Relaxed point defects in CuAlTe2 (I-42d)

Each is one defect in a periodic cell, named by the atoms that it adds and removes. Nearby atoms may have rearranged, and its site needn't be the most stable one. Unless it was free, the lattice is the bulk crystal's, which may come from another functional.

One interstitial Te atom (Al12Cu12Te25, charge -3, atomic moments summing to 0.4 μB), loosely relaxed in r2SCAN:
49
Lattice="3.0212 -9.0636 -6.0041 3.0212 9.0636 -6.0041 9.0636 -3.0212 6.0041" pbc="T T T"
Cu 6.067 -2.999 -9.079
Te 4.574 -4.525 -7.629
Te 4.572 1.539 -7.584
Te 7.556 -1.568 -7.523
Al 6.018 -6.203 -6.209
Cu 9.109 -3.08 -6.094
Al 6.06 0.011 -6.039
Cu 3.102 2.957 -5.999
Cu 9.013 3.163 -5.907
Te 7.46 -4.615 -4.754
Te 4.423 -1.527 -4.663
Te 4.478 -7.612 -4.574
Te 13.587 -4.617 -4.587
Te 10.627 -1.537 -4.647
Te 7.597 1.527 -4.496
Te 4.563 4.522 -4.508
Te 10.224 -6.931 -3.72
Al 5.884 -3.165 -3.341
Cu 3.028 -6.056 -3.093
Al 12.106 -3.079 -3.066
Cu 9.174 -0.01 -3.12
Al 6.037 -9.054 -3.009
Al 6.08 3.015 -2.951
Cu 9.122 5.989 -2.985
Cu 3.296 -0.223 -2.799
Cu 8.534 -5.451 -2.577
Te 7.702 -1.947 -2.189
Te 10.662 -10.597 -1.602
Te 4.508 -4.586 -1.57
Te 10.74 1.43 -1.612
Te 1.537 -1.522 -1.499
Te 7.636 4.501 -1.488
Te 7.401 -7.478 -1.389
Te 10.569 -4.37 -1.355
Te 4.75 1.329 -1.388
Cu 12.11 -6.058 -0.21
Al 9.135 -9.072 -0.135
Al 3.076 -3.018 -0.01
Cu 12.031 5.983 -0.041
Al 9.253 -2.65 0.164
Al 8.852 2.635 0.168
Te 8.286 -0.255 0.316
Cu 5.915 0.552 0.729
Te 10.706 -7.553 1.345
Te 7.641 -4.448 1.465
Te 4.605 -1.506 1.559
Te 11.086 -1.576 1.826
Al 9.067 0.07 2.762
Al 9.128 -6.096 2.903

Cu in place of one Te atom (Al12Cu13Te23, charge -1), relaxed in r2SCAN:
48
Lattice="3.0212 -9.0636 -6.0041 3.0212 9.0636 -6.0041 9.0636 -3.0212 6.0041" pbc="T T T"
Cu 6.05 -2.906 -9.107
Al 8.778 0.225 -8.878
Cu 6.034 2.974 -8.804
Te 4.523 -4.39 -7.67
Te 4.506 1.458 -7.455
Te 7.55 -1.641 -7.421
Al 5.604 -6.351 -6.218
Al 6.042 -0.094 -5.964
Cu 3.032 3.022 -5.994
Cu 8.969 -3.204 -5.918
Al 12.106 -0.062 -5.931
Cu 9.14 2.992 -5.943
Te 7.362 -4.788 -4.6
Te 13.696 -4.398 -4.61
Te 4.447 -1.584 -4.499
Te 10.494 -1.603 -4.482
Te 7.605 1.478 -4.507
Te 4.514 4.556 -4.522
Cu 4.587 -7.417 -4.318
Al 6.044 -3.131 -3.061
Cu 8.974 -6.089 -3.046
Al 12.081 -3.114 -3.009
Cu 3.017 -0.008 -3.04
Cu 9.061 -0.042 -2.99
Al 6.052 3.013 -3.02
Te 4.535 1.459 -1.572
Te 10.622 -10.578 -1.525
Te 10.513 -4.643 -1.527
Te 7.508 -1.515 -1.527
Te 10.592 1.456 -1.515
Te 7.557 4.578 -1.508
Te 7.609 -7.562 -1.405
Te 4.58 -4.604 -1.427
Te 1.554 -1.417 -1.434
Cu 0.823 0.951 -0.45
Cu 12.061 -6.107 -0.043
Al 9.052 -3.036 -0.026
Cu 5.977 -0.045 -0.024
Al 9.112 3.062 0.003
Al 3.098 -2.963 0.06
Te 7.468 1.537 1.402
Te 10.59 -1.501 1.48
Te 10.721 -7.649 1.564
Te 7.544 -4.525 1.56
Te 4.491 -1.379 1.62
Al 9.019 0.087 2.933
Al 9.141 -6.039 3.049
Cu 6.025 -2.975 3.002

Al in place of one Te atom (Al13Cu12Te23, charge -1), loosely relaxed in r2SCAN:
48
Lattice="3.0212 -9.0636 -6.0041 3.0212 9.0636 -6.0041 9.0636 -3.0212 6.0041" pbc="T T T"
Cu 6.102 -2.978 -9.029
Cu 5.869 2.982 -8.98
Te 4.598 -4.444 -7.554
Te 7.623 -1.594 -7.474
Te 4.532 1.468 -7.457
Cu 3.096 -3.017 -6.033
Cu 9.128 -3.039 -5.982
Cu 14.97 -2.886 -5.956
Al 6.103 -0.085 -5.984
Cu 3.04 3.017 -5.994
Al 5.921 -6.137 -5.876
Al 4.294 -7.596 -4.56
Te 13.629 -4.554 -4.532
Te 7.644 -4.542 -4.53
Te 4.501 -1.523 -4.458
Te 10.577 -1.509 -4.494
Te 7.622 1.504 -4.513
Te 4.522 4.534 -4.528
Al 5.886 -8.864 -3.032
Cu 9.064 -6.05 -2.997
Al 6.102 -3.07 -3.034
Al 12.094 -3.064 -3.013
Cu 3.038 0.016 -2.973
Cu 9.082 -0.006 -3.007
Al 6.049 3.002 -3.004
Te 10.53 -10.598 -1.601
Te 4.542 -4.652 -1.578
Te 7.597 -7.519 -1.471
Te 10.587 -4.596 -1.496
Te 7.553 -1.466 -1.505
Te 4.534 1.505 -1.493
Te 10.602 1.461 -1.511
Te 7.583 4.576 -1.531
Te 1.485 -1.369 -1.42
Al 9.103 -9.06 -0.009
Cu 6.07 -6.05 -0.017
Al 3.048 -3.018 -0.035
Al 9.083 -3.012 -0.015
Cu 6.015 -0.021 -0.025
Al 9.047 2.997 -0.007
Te 10.66 -7.516 1.487
Te 7.517 -4.521 1.485
Te 4.503 -1.46 1.482
Te 10.628 -1.504 1.506
Te 7.49 1.487 1.482
Cu 5.987 -3.001 2.909
Al 9.094 -5.989 3.033
Al 9.094 0.054 3.01

Al in place of one Te atom (Al13Cu12Te23, charge -2, atomic moments summing to 0.4 μB), relaxed in r2SCAN:
48
Lattice="3.0212 -9.0636 -6.0041 3.0212 9.0636 -6.0041 9.0636 -3.0212 6.0041" pbc="T T T"
Cu 6.084 -2.982 -9.017
Cu 5.984 2.972 -9.028
Te 4.593 -4.461 -7.538
Te 7.625 -1.576 -7.495
Te 4.538 1.525 -7.466
Cu 3.085 -3.031 -6.021
Cu 9.105 -3.032 -5.98
Al 6.094 -0.066 -6.022
Cu 3.031 3.022 -5.983
Al 5.871 -6.199 -5.818
Al 4.21 -7.573 -4.526
Te 7.627 -4.545 -4.53
Te 13.64 -4.544 -4.542
Te 4.512 -1.517 -4.474
Te 10.586 -1.51 -4.501
Te 7.623 1.503 -4.525
Te 4.524 4.543 -4.522
Al 5.868 -8.847 -3.141
Cu 9.055 -6.04 -2.983
Al 6.088 -3.077 -3.025
Al 12.121 -3.042 -3.006
Cu 3.047 0.012 -2.971
Cu 9.091 -0.005 -3.012
Al 6.047 2.993 -3.006
Te 10.546 -10.615 -1.571
Te 7.58 -7.534 -1.49
Te 4.526 -4.625 -1.547
Te 10.598 -4.583 -1.494
Te 7.559 -1.466 -1.51
Te 1.489 -1.404 -1.457
Te 4.532 1.51 -1.492
Te 10.597 1.472 -1.506
Te 7.574 4.568 -1.519
Cu 12.022 -11.997 0.023
Al 9.109 -9.043 -0.017
Cu 6.077 -6.047 -0.025
Al 3.063 -3 -0.031
Al 9.082 -3.011 -0.01
Cu 6.007 -0.023 -0.028
Al 9.043 2.998 0.015
Te 10.649 -7.523 1.507
Te 7.511 -4.516 1.488
Te 4.529 -1.48 1.498
Te 10.618 -1.501 1.519
Te 7.477 1.484 1.493
Cu 6.001 -3.002 2.943
Al 9.1 -6.003 3.004
Al 9.08 0.05 3.03
